Relaxed crystal structures

La2PBr2 (P-3m1), relaxed in r2SCAN+rVV10:
{"group": "P-3m1", "cell": {"a": 4.25, "c": 10.045}, "sites": [["La", "2d", "1/3", "2/3", 0.1632], ["P", "1a", 0, 0, 0], ["Br", "2d", "1/3", "2/3", 0.6512]]}

La2IrBr2 (P-3m1), relaxed in r2SCAN+rVV10:
{"group": "P-3m1", "cell": {"a": 4.178, "c": 10.239}, "sites": [["La", "2d", "1/3", "2/3", 0.1596], ["Ir", "1a", 0, 0, 0], ["Br", "2d", "1/3", "2/3", 0.6492]]}

La2CBr2 (P-3m1), relaxed in r2SCAN+rVV10:
{"group": "P-3m1", "cell": {"a": 4.032, "c": 10.022}, "sites": [["La", "2d", "1/3", "2/3", 0.1455], ["C", "1a", 0, 0, 0], ["Br", "2d", "1/3", "2/3", 0.6563]]}

La2HfC2 (P-3m1), relaxed in r2SCAN+rVV10:
{"group": "P-3m1", "cell": {"a": 3.493, "c": 9.761}, "sites": [["La", "2d", "1/3", "2/3", 0.7155], ["Hf", "1a", 0, 0, 0], ["C", "2d", "1/3", "2/3", 0.1327]]}

La2UC2 (P-3m1), relaxed in r2SCAN+rVV10:
{"group": "P-3m1", "cell": {"a": 3.612, "c": 9.712}, "sites": [["La", "2d", "1/3", "2/3", 0.7037], ["U", "1a", 0, 0, 0], ["C", "2d", "1/3", "2/3", 0.1275]]}

LaTh2C2 (P-3m1), relaxed in r2SCAN+rVV10:
{"group": "P-3m1", "cell": {"a": 3.768, "c": 9.531}, "sites": [["Th", "2d", "1/3", "2/3", 0.686], ["La", "1a", 0, 0, 0], ["C", "2d", "1/3", "2/3", 0.1924]]}
